Relaxed surfaces of La3O3Se (C2/m)

Miller indices refer to the conventional cell with roughly a = 13.6 Å, b = 4.0 Å, c = 12.0 Å, beta = 117.9°. A slab's termination, or an adsorbate's site, needn't be the most stable one. Unless it was free, the lattice is the bulk crystal's, which may come from another functional.

A (100) slab with La10O12 beyond the crystal's formula (22 La, 24 O and 4 Se atoms, net moment 5.9 μB), relaxed in r2SCAN+rVV10:
50
Lattice="7.9972 0 0 0 12.1351 0 0 0 26.0605" pbc="T T F"
O 3.999 5.453 7.824
O 0 5.524 7.852
La 0 1.02 8.134
La 3.999 7.678 8.505
La 0 7.755 8.54
La 1.97 4.603 8.569
La 6.027 4.603 8.569
O 1.546 2.308 8.991
O 6.451 2.308 8.991
O 1.997 6.885 9.314
O 6 6.885 9.314
O 0 8.195 10.823
O 3.999 8.203 10.779
La 1.995 1.876 11.287
La 6.003 1.876 11.287
Se 3.999 4.456 11.322
Se 0 4.59 11.602
La 2.006 7.274 11.66
La 5.991 7.274 11.66
La 0 10.528 11.666
La 3.999 10.513 11.655
O 3.999 0.796 11.91
O 0 0.824 12.024
O 1.996 9.504 12.405
O 6.001 9.504 12.405
O 2.003 2.154 13.655
O 5.995 2.154 13.655
O 3.999 10.833 14.036
O 0 10.861 14.15
La 0 1.144 14.405
La 3.999 1.13 14.394
La 1.992 4.384 14.4
La 6.005 4.384 14.4
Se 3.999 7.067 14.459
Se 0 7.202 14.738
La 2.004 9.782 14.774
La 5.993 9.782 14.774
O 3.999 3.463 15.238
O 0 3.455 15.281
O 2.001 4.773 16.746
O 5.996 4.773 16.746
O 2.453 9.349 17.07
O 5.544 9.349 17.07
La 3.999 3.902 17.52
La 2.029 7.055 17.491
La 5.969 7.055 17.491
La 0 3.979 17.556
La 3.999 10.637 17.926
O 3.999 6.133 18.209
O 0 6.205 18.237

A (100) slab (12 La, 12 O and 4 Se atoms, net moment 1.9 μB), relaxed in r2SCAN+rVV10:
28
Lattice="3.9986 0 0 0 12.1351 0 0 0 26.0605" pbc="T T F"
O 0 5.42 7.9
La 0 0.791 8.397
La 1.999 4.532 8.622
La 0 7.71 8.579
Se 1.999 10.428 8.71
O 1.999 2.02 8.89
O 1.999 6.822 9.322
O 0 0.664 10.612
O 0 8.071 10.831
La 1.999 1.744 11.425
La 0 10.454 11.373
Se 0 4.398 11.462
La 1.999 7.212 11.696
O 1.999 9.419 12.349
O 1.999 2.238 13.711
La 1.999 4.446 14.365
Se 0 7.26 14.598
La 1.999 9.913 14.636
La 0 1.203 14.688
O 0 3.587 15.23
O 0 10.994 15.449
O 1.999 4.836 16.738
O 1.999 9.637 17.17
Se 1.999 1.229 17.35
La 1.999 7.125 17.438
La 0 3.948 17.482
La 0 10.866 17.663
O 0 6.237 18.16

A (100) slab with La3SeO beyond the crystal's formula (24 La, 22 O and 8 Se atoms, net moment 4 μB), relaxed in r2SCAN+rVV10:
54
Lattice="7.9972 0 0 0 12.1351 0 0 0 26.0605" pbc="T T F"
O 0 5.251 7.957
La 0 0.736 8.392
La 3.999 0.893 8.482
La 0 7.627 8.488
La 3.999 7.898 8.554
La 2.013 4.48 8.688
La 5.984 4.48 8.688
Se 1.999 10.442 8.701
Se 5.998 10.442 8.701
O 1.919 2 8.869
O 6.079 2 8.869
O 2.045 6.816 9.231
O 5.952 6.816 9.231
O 0 0.595 10.56
O 3.999 0.729 10.718
O 0 8.024 10.734
O 3.999 8.105 10.815
La 0 10.415 11.341
Se 3.999 4.409 11.396
La 3.999 10.47 11.419
La 1.918 1.763 11.466
La 6.079 1.763 11.466
Se 0 4.44 11.542
La 2 7.191 11.63
La 5.997 7.191 11.63
O 1.926 9.389 12.322
O 6.071 9.389 12.322
O 2.073 2.268 13.739
O 5.924 2.268 13.739
La 1.998 4.467 14.431
La 5.999 4.467 14.431
Se 3.999 7.218 14.518
La 0 1.188 14.641
La 2.08 9.895 14.595
La 5.917 9.895 14.595
La 3.999 1.242 14.719
Se 0 7.249 14.664
O 0 3.553 15.245
O 3.999 3.634 15.327
O 0 10.928 15.343
O 3.999 11.062 15.5
O 1.954 4.841 16.83
O 6.044 4.841 16.83
O 2.08 9.657 17.192
O 5.917 9.657 17.192
Se 2 1.215 17.36
Se 5.997 1.215 17.36
La 1.986 7.177 17.373
La 6.011 7.177 17.373
La 0 3.76 17.507
La 3.999 4.031 17.573
La 0 10.765 17.578
La 3.999 10.921 17.669
O 3.999 6.406 18.104

A (100) slab with La3SeO beyond the crystal's formula (12 La, 10 O and 4 Se atoms, net moment 4.8 μB), relaxed in r2SCAN+rVV10:
26
Lattice="3.9986 0 0 0 12.1351 0 0 0 24.9377" pbc="T T F"
La 0 0.922 7.874
La 0 7.878 7.954
La 1.999 4.421 8.103
Se 1.999 10.47 8.144
O 1.999 2.013 8.435
O 1.999 6.818 8.592
O 0 0.692 10.113
O 0 8.063 10.192
La 0 10.464 10.79
La 1.999 1.761 10.917
Se 0 4.434 10.896
La 1.999 7.174 11.028
O 1.999 9.393 11.722
O 1.999 2.265 13.216
La 1.999 4.484 13.909
Se 0 7.224 14.041
La 1.999 9.896 14.021
La 0 1.194 14.148
O 0 3.595 14.746
O 0 10.966 14.825
O 1.999 4.839 16.346
O 1.999 9.644 16.503
Se 1.999 1.187 16.794
La 1.999 7.236 16.835
La 0 3.78 16.984
La 0 10.736 17.063
